Relaxed structures from a DFT study of the etch step (*O)2HfF2 + HCl(g) → (*O)HfClF2···*OH (HCl adding across the Hf-O back bond; once the site has reacted with 1 HF; Hf in place of the reacting Si atom; the site also has a dative bond to *OH) on α-cristobalite SiO2(101) with 4.9 single silanols per nm²

They can include metastable forms, forms that only their symmetry keeps from distorting, and reference structures, such as a clean host or a free molecule. Many lattices were held, and may come from another functional. Learned potentials proposed many of the starting structures, and made any amorphous part.

A slab (1 Cl, 2 F, 17 H, 1 Hf, 63 O and 31 Si atoms), relaxed in r2SCAN+rVV10 with the first 40 atoms held:
115
Lattice="12.8567 0 0 -2.0524 12.6918 0 0 0 22.5" pbc="T T F"
H 7.08 2.814 6
H 3.353 5.987 6
H -0.375 9.16 6
H 8.755 12.333 6
H 1.73 0.184 6.474
H 10.859 3.357 6.474
H 7.132 6.53 6.474
H 3.405 9.703 6.474
O 5.86 1.102 7.332
O 2.133 4.275 7.332
O 11.262 7.448 7.332
O 7.535 10.621 7.332
Si 6.589 2.542 7.355
Si 2.862 5.715 7.355
Si -0.866 8.888 7.355
Si 8.264 12.061 7.355
Si 2.254 0.294 7.843
O 9.266 0.518 7.774
Si 11.383 3.467 7.843
O 5.539 3.691 7.774
Si 7.656 6.64 7.843
O 1.812 6.864 7.774
Si 3.929 9.813 7.843
O 10.942 10.037 7.774
O 0 2.816 7.898
O 9.129 5.989 7.898
O 5.402 9.162 7.898
O 1.675 12.335 7.898
Si 5.232 0.017 8.345
O 2.383 1.84 8.29
Si 1.505 3.19 8.345
O 11.512 5.013 8.29
Si 10.634 6.363 8.345
O 7.785 8.186 8.29
Si 6.907 9.536 8.345
O 4.058 11.358 8.29
O 7.806 2.577 8.414
O 4.078 5.75 8.414
O 0.351 8.923 8.414
O 9.48 12.096 8.414
Si 5.378 4.897 8.849
Si 9.105 1.714 8.859
O 10.408 2.667 8.867
O 6.678 5.854 8.863
Si 1.646 8.062 8.853
O 2.952 9.022 8.866
Si 10.78 11.238 8.853
O -0.767 12.189 8.866
O 5.248 0.631 9.843
O 1.572 3.86 9.808
O 10.662 7.023 9.814
O 6.935 10.167 9.835
O 5.199 4.325 10.347
O 1.424 7.467 10.333
O 8.901 1.096 10.352
O 10.569 10.685 10.351
H 5.665 12.022 11.04
O 0.171 2.167 11.191
Si 4.597 0.471 11.309
Si 0.905 3.604 11.25
O 9.123 5.482 11.257
Si 10.013 6.832 11.278
Si 6.367 9.927 11.321
O 5.446 8.612 11.371
O 1.956 11.694 11.502
O 3.556 1.663 11.598
O -0.149 4.777 11.574
O 9.07 8.087 11.626
O 5.473 11.298 11.663
Si 9.493 1.457 11.851
Si 5.715 4.552 11.867
Si 1.95 7.632 11.857
O -0.235 10.267 11.949
Si -1.712 10.898 11.853
O 10.949 0.783 12.019
O 9.661 3.055 11.987
O 3.432 7.001 11.984
O 7.174 3.872 12.065
O 5.835 6.115 12.248
O -1.567 12.463 12.226
Si 12.49 1.136 12.325
Si 8.718 4.326 12.319
O 2.091 9.186 12.258
O 5.848 0.683 12.386
H 6.275 1.558 12.355
O 2.054 3.65 12.392
O 11.195 6.776 12.376
Si 4.928 7.449 12.402
O 7.513 9.952 12.436
Si 1.267 10.559 12.458
Si -0.369 5.882 12.745
Si 3.37 2.797 12.767
O 4.688 3.736 12.816
O 0.931 6.845 12.832
Si 8.875 9.156 12.836
O 8.467 0.873 12.925
O 10.134 10.165 12.871
O -0.19 1.837 13.785
O 8.868 4.825 13.844
F 4.04 10.651 13.804
Hf 5.238 12.226 13.789
O 5.09 7.981 13.919
O 1.23 11.063 13.99
O -0.728 5.152 14.148
H 4.692 8.845 14.113
O 3.078 2.117 14.204
H 9.75 5.022 14.187
H 0.634 1.654 14.254
H -0.389 4.262 14.298
O 8.747 8.474 14.284
H 2.07 11.003 14.462
H 7.882 8.172 14.578
H 3.806 1.699 14.683
F 6.56 11.359 14.825
Cl 6.128 0.775 15.453
